Relaxed structures: F-43m BeSe(110) on Pbca HfO2(010)

3 cells of BeSe(110) on 2 of HfO2(010), with [001] along [100]; the film is strained by −2.3% and −4.7% in the plane and +1.7% along its normal. The learned potential PET-MAD placed the film on the substrate, for up to three pairs of terminations. DFT then relaxed up to 6 Å on each side of the interface, with the rest of the substrate held and the rest of the film rigid, and the same atoms of each slab alone.

The interface (30 Be, 32 Hf, 64 O and 30 Se atoms), relaxed in r2SCAN+rVV10:
156
Lattice="5.037 0 0 0 10.4276 0 0 0 51.2" pbc="T T F"
O 2.057 3.417 6.659
O 4.573 4.408 6.662
O 2.057 8.63 6.659
O 4.573 9.621 6.662
Hf 3.691 2.945 7.667
Hf 1.172 4.876 7.666
Hf 3.691 8.159 7.667
Hf 1.172 10.09 7.666
O 2.486 1.197 8.475
O 5.004 1.41 8.475
O 2.486 6.411 8.475
O 5.004 6.624 8.475
O 0.038 3.901 9.088
O 2.557 3.92 9.087
O 0.038 9.114 9.088
O 2.557 9.134 9.087
Hf 3.79 0.231 9.923
Hf 1.271 2.375 9.923
Hf 3.79 5.445 9.923
Hf 1.271 7.589 9.923
O 0.634 0.657 10.865
O 3.152 1.951 10.867
O 0.634 5.871 10.865
O 3.152 7.165 10.867
O 0.655 3.249 11.681
O 3.173 4.573 11.681
O 0.655 8.463 11.681
O 3.173 9.787 11.681
Hf 3.807 2.79 12.622
Hf 1.288 5.031 12.622
Hf 3.807 8.004 12.622
Hf 1.288 10.245 12.622
O 5.025 1.242 13.536
O 2.506 1.365 13.536
O 5.025 6.456 13.536
O 2.506 6.578 13.536
O 2.531 3.849 14.005
O 0.012 3.972 14.005
O 2.531 9.063 14.005
O 0.012 9.185 14.005
Hf 3.749 0.183 14.919
Hf 1.23 2.424 14.919
Hf 3.749 5.397 14.919
Hf 1.23 7.638 14.919
O 1.856 0.645 15.853
O 4.375 1.962 15.853
O 1.856 5.859 15.853
O 4.375 7.176 15.853
O 1.856 3.252 16.672
O 4.375 4.569 16.672
O 1.856 8.466 16.672
O 4.375 9.783 16.672
Hf 3.749 2.79 17.606
Hf 1.23 5.031 17.606
Hf 3.749 8.004 17.606
Hf 1.23 10.245 17.606
O 2.531 1.242 18.52
O 0.012 1.365 18.52
O 2.531 6.456 18.52
O 0.012 6.578 18.52
O 5.025 3.849 18.989
O 2.506 3.972 18.989
O 5.025 9.063 18.989
O 2.506 9.185 18.989
Hf 3.807 0.183 19.903
Hf 1.288 2.424 19.903
Hf 3.807 5.397 19.903
Hf 1.288 7.638 19.903
O 3.199 1.983 20.79
O 3.192 7.193 20.816
O 0.655 0.657 20.888
O 0.656 5.874 20.856
O 0.683 3.276 21.641
O 3.181 4.576 21.642
O 0.659 8.487 21.686
O 3.155 9.782 21.663
Hf 3.834 2.804 22.527
Hf 1.295 5.032 22.594
Hf 3.803 8.044 22.587
Hf 1.284 10.213 22.674
O 2.624 1.328 23.386
O 2.569 6.546 23.384
O 0.03 1.311 23.503
O 0.021 6.527 23.531
O 2.536 3.774 23.931
O 0.012 3.984 23.975
O 2.516 8.98 24.042
O 4.982 9.215 24.113
Hf 1.242 2.354 24.819
Hf 3.708 5.389 24.81
Hf 3.696 0.302 24.924
Hf 1.235 7.475 24.933
O 1.819 0.625 25.504
O 1.974 5.854 25.6
O 4.61 1.928 25.942
O 4.685 6.636 26.081
Se 3.059 4.052 27.413
Be 4.294 2.268 27.478
Be 4.199 6.162 27.509
Se 2.695 7.729 27.723
Se 3.068 0.578 27.919
Be 3.965 9.248 28.393
Se 0.527 2.421 29.42
Be 1.83 4.157 29.37
Se 0.415 5.852 29.421
Be 1.752 0.675 29.646
Be 1.708 7.557 29.651
Se 0.505 9.323 29.756
Be 4.341 2.43 31.333
Se 2.982 4.135 31.326
Se 3.014 0.691 31.448
Be 4.321 5.833 31.362
Se 3.007 7.569 31.427
Be 4.244 9.347 31.502
Be 1.788 0.655 33.254
Se 0.49 2.394 33.254
Be 1.788 4.131 33.254
Se 0.49 5.87 33.254
Be 1.788 7.607 33.254
Se 0.49 9.346 33.254
Se 3.008 0.657 35.107
Be 4.307 2.393 35.107
Se 3.008 4.133 35.107
Be 4.307 5.869 35.107
Se 3.008 7.608 35.107
Be 4.307 9.345 35.107
Be 1.788 0.655 36.96
Se 0.49 2.394 36.96
Be 1.788 4.131 36.96
Se 0.49 5.87 36.96
Be 1.788 7.607 36.96
Se 0.49 9.346 36.96
Se 3.008 0.657 38.813
Be 4.307 2.393 38.813
Se 3.008 4.133 38.813
Be 4.307 5.869 38.813
Se 3.008 7.608 38.813
Be 4.307 9.345 38.813
Be 1.78 0.655 40.637
Be 1.78 4.13 40.637
Be 1.78 7.606 40.637
Se 0.478 2.393 40.671
Se 0.478 5.869 40.671
Se 0.478 9.345 40.671
Se 3.008 0.654 42.484
Se 3.008 4.13 42.484
Se 3.008 7.606 42.484
Be 4.318 2.392 42.574
Be 4.318 5.867 42.574
Be 4.318 9.343 42.574
Be 1.415 0.651 43.928
Be 1.415 4.127 43.928
Be 1.415 7.603 43.928
Se 0.379 2.39 44.51
Se 0.379 5.866 44.51
Se 0.379 9.341 44.51

The strained slab of F-43m BeSe(110) alone (30 Be and 30 Se atoms), relaxed in r2SCAN+rVV10:
60
Lattice="5.037 0 0 0 10.4276 0 0 0 30.24" pbc="T T F"
Se 2.974 0.65 6.631
Se 2.974 4.126 6.631
Se 2.974 7.602 6.631
Be 4.02 2.388 7.207
Be 4.02 5.864 7.207
Be 4.02 9.339 7.207
Be 1.87 0.65 8.567
Be 1.87 4.126 8.567
Be 1.87 7.602 8.567
Se 0.56 2.388 8.663
Se 0.56 5.864 8.663
Se 0.56 9.34 8.663
Se 3.064 0.65 10.476
Be 4.37 2.388 10.513
Se 3.064 4.126 10.476
Be 4.37 5.864 10.513
Se 3.064 7.602 10.476
Be 4.37 9.34 10.513
Be 1.858 0.65 12.341
Se 0.559 2.389 12.341
Be 1.858 4.126 12.341
Se 0.559 5.865 12.341
Be 1.858 7.601 12.341
Se 0.559 9.341 12.341
Se 3.078 0.651 14.194
Be 4.377 2.388 14.194
Se 3.078 4.127 14.194
Be 4.377 5.864 14.194
Se 3.078 7.603 14.194
Be 4.377 9.339 14.194
Be 1.858 0.65 16.047
Se 0.559 2.389 16.047
Be 1.858 4.126 16.047
Se 0.559 5.865 16.047
Be 1.858 7.601 16.047
Se 0.559 9.341 16.047
Se 3.078 0.651 17.9
Be 4.377 2.388 17.9
Se 3.078 4.127 17.9
Be 4.377 5.864 17.9
Se 3.078 7.603 17.9
Be 4.377 9.339 17.9
Be 1.85 0.649 19.724
Be 1.85 4.125 19.724
Be 1.85 7.601 19.724
Se 0.548 2.388 19.758
Se 0.548 5.864 19.758
Se 0.548 9.339 19.758
Se 3.078 0.649 21.571
Se 3.078 4.125 21.571
Se 3.078 7.601 21.571
Be 4.388 2.386 21.661
Be 4.388 5.862 21.661
Be 4.388 9.338 21.661
Be 1.485 0.646 23.015
Be 1.485 4.122 23.015
Be 1.485 7.598 23.015
Se 0.449 2.384 23.597
Se 0.449 5.86 23.597
Se 0.449 9.336 23.597
